Relaxed structures: In0.3125Al0.6875N/GaN on GaN(0001)

Each layer is strained to the substrate's lattice, and an alloy is one quasirandom cell.

A superlattice of the two layers (Al17Ga24In7N48), relaxed in r2SCAN:
96
Lattice="6.364 0 0 -3.182 5.5114 0 0 0 31.3913" pbc="T T T"
N 0.138 1.912 0.732
N 3.062 1.92 0.688
N 1.606 4.437 0.688
N -1.592 4.585 0.762
Al 1.618 0.916 1.335
Al 0.017 3.69 1.343
In 4.766 0.909 1.362
Al 3.178 3.668 1.368
N 1.728 0.846 3.224
N 0.011 3.821 3.241
N 3.181 3.671 3.31
N 4.655 0.844 3.468
Al -1.579 4.6 3.906
In 0.042 1.848 3.987
Al 3.166 1.832 3.956
Al 1.586 4.578 3.974
N -1.603 4.595 5.838
N 3.154 1.833 5.855
N 1.584 4.576 5.888
N -0.007 1.82 6.103
Al 1.61 0.904 6.527
Al 4.725 0.912 6.515
Al -0.019 3.688 6.491
Al 3.179 3.654 6.46
N 3.19 3.53 8.345
N -0.029 3.706 8.321
N 1.717 0.966 8.401
N 4.626 0.986 8.419
Al 3.156 1.853 9.118
In 0.003 1.845 9.194
In 1.602 4.574 9.203
In -1.62 4.587 9.267
N 3.045 1.935 11.08
N 1.595 4.45 11.338
N 0.124 1.924 11.368
N -1.601 4.592 11.427
Al 1.626 0.943 11.904
In 4.718 0.944 11.927
Al 3.166 3.65 11.943
Al 0.01 3.696 11.968
N 1.752 0.864 13.802
N 0.015 3.823 13.846
N 3.187 3.659 13.891
N 4.654 0.854 14.041
Al -1.572 4.607 14.474
Al 1.591 4.581 14.541
In 0.048 1.848 14.565
Al 3.177 1.839 14.562
N -1.591 4.6 16.407
N 1.589 4.578 16.448
N 3.164 1.842 16.461
N 0.001 1.838 16.677
Ga 4.746 0.902 17.149
Ga 3.187 3.68 17.117
Ga 1.607 0.9 17.175
Ga -0.008 3.701 17.163
N 1.602 0.908 19.123
N 4.759 0.91 19.108
N -0.005 3.69 19.116
N 3.186 3.677 19.086
Ga -0.004 1.836 19.727
Ga 3.183 1.841 19.755
Ga -1.595 4.59 19.768
Ga 1.594 4.591 19.754
N 0 1.837 21.694
N 3.183 1.84 21.71
N -1.593 4.59 21.719
N 1.594 4.591 21.71
Ga 1.589 0.921 22.349
Ga 4.776 0.919 22.348
Ga 0.002 3.67 22.35
Ga 3.181 3.673 22.36
N 1.593 0.92 24.307
N 4.776 0.918 24.306
N 0.004 3.672 24.308
N 3.183 3.673 24.314
Ga -1.587 4.593 24.946
Ga 0.001 1.836 24.955
Ga 3.186 1.834 24.955
Ga 1.592 4.595 24.955
N 0.003 1.835 26.913
N 3.189 1.834 26.912
N -1.585 4.594 26.897
N 1.594 4.596 26.912
Ga 0.001 3.675 27.549
Ga 3.191 3.677 27.539
Ga 1.595 0.914 27.55
Ga 4.779 0.919 27.573
N 1.596 0.909 29.502
N 4.783 0.92 29.546
N -0.001 3.678 29.501
N 3.197 3.681 29.484
Ga 3.17 1.855 30.143
Ga 1.603 4.569 30.141
Ga 0.028 1.85 30.162
Ga -1.589 4.589 30.169
